Relaxed structures from a DFT study of gaseous AlCpH; name: (cyclopentadienyl)hydridoaluminium

They can include metastable forms and fragments. An ion may have rearranged or come apart. Learned potentials proposed many of the starting structures.

The neutral form of AlCpH (1 Al, 5 C and 6 H atoms, doublet), relaxed in ωB97X-D3(BJ):
12
pbc="F F F"
Al 0.363 -1.117 -1.012
C -1.363 -0.061 0.263
C -0.67 0.846 -0.591
C 0.675 0.91 -0.153
C 0.834 -0.018 0.903
C -0.443 -0.59 1.177
H -2.402 -0.343 0.171
H -1.105 1.426 -1.392
H 1.46 1.498 -0.604
H 1.75 -0.216 1.442
H -0.645 -1.353 1.914
H 1.549 -0.981 -2.119

The cation of AlCpH (1 Al, 5 C and 6 H atoms, charge +1, singlet), relaxed in ωB97X-D3(BJ):
12
pbc="F F F"
Al 0.434 -0.828 -0.927
C -1.256 -0.197 0.184
C -0.725 0.906 -0.552
C 0.617 1.121 -0.116
C 0.916 0.152 0.889
C -0.242 -0.663 1.074
H -2.25 -0.61 0.081
H -1.246 1.473 -1.311
H 1.29 1.883 -0.485
H 1.855 0.051 1.415
H -0.333 -1.491 1.764
H 0.941 -1.798 -2.014

The anion of AlCpH (1 Al, 5 C and 6 H atoms, charge -1, singlet), relaxed in ωB97X-D3(BJ):
12
pbc="F F F"
Al 0.742 -1.336 -1.418
C -1.496 0.084 0.459
C -0.897 0.944 -0.476
C 0.505 0.84 -0.343
C 0.768 -0.111 0.688
C -0.477 -0.572 1.169
H -2.558 -0.114 0.548
H -1.416 1.561 -1.2
H 1.252 1.417 -0.872
H 1.748 -0.371 1.069
H -0.616 -1.328 1.933
H 2.445 -1.013 -1.556
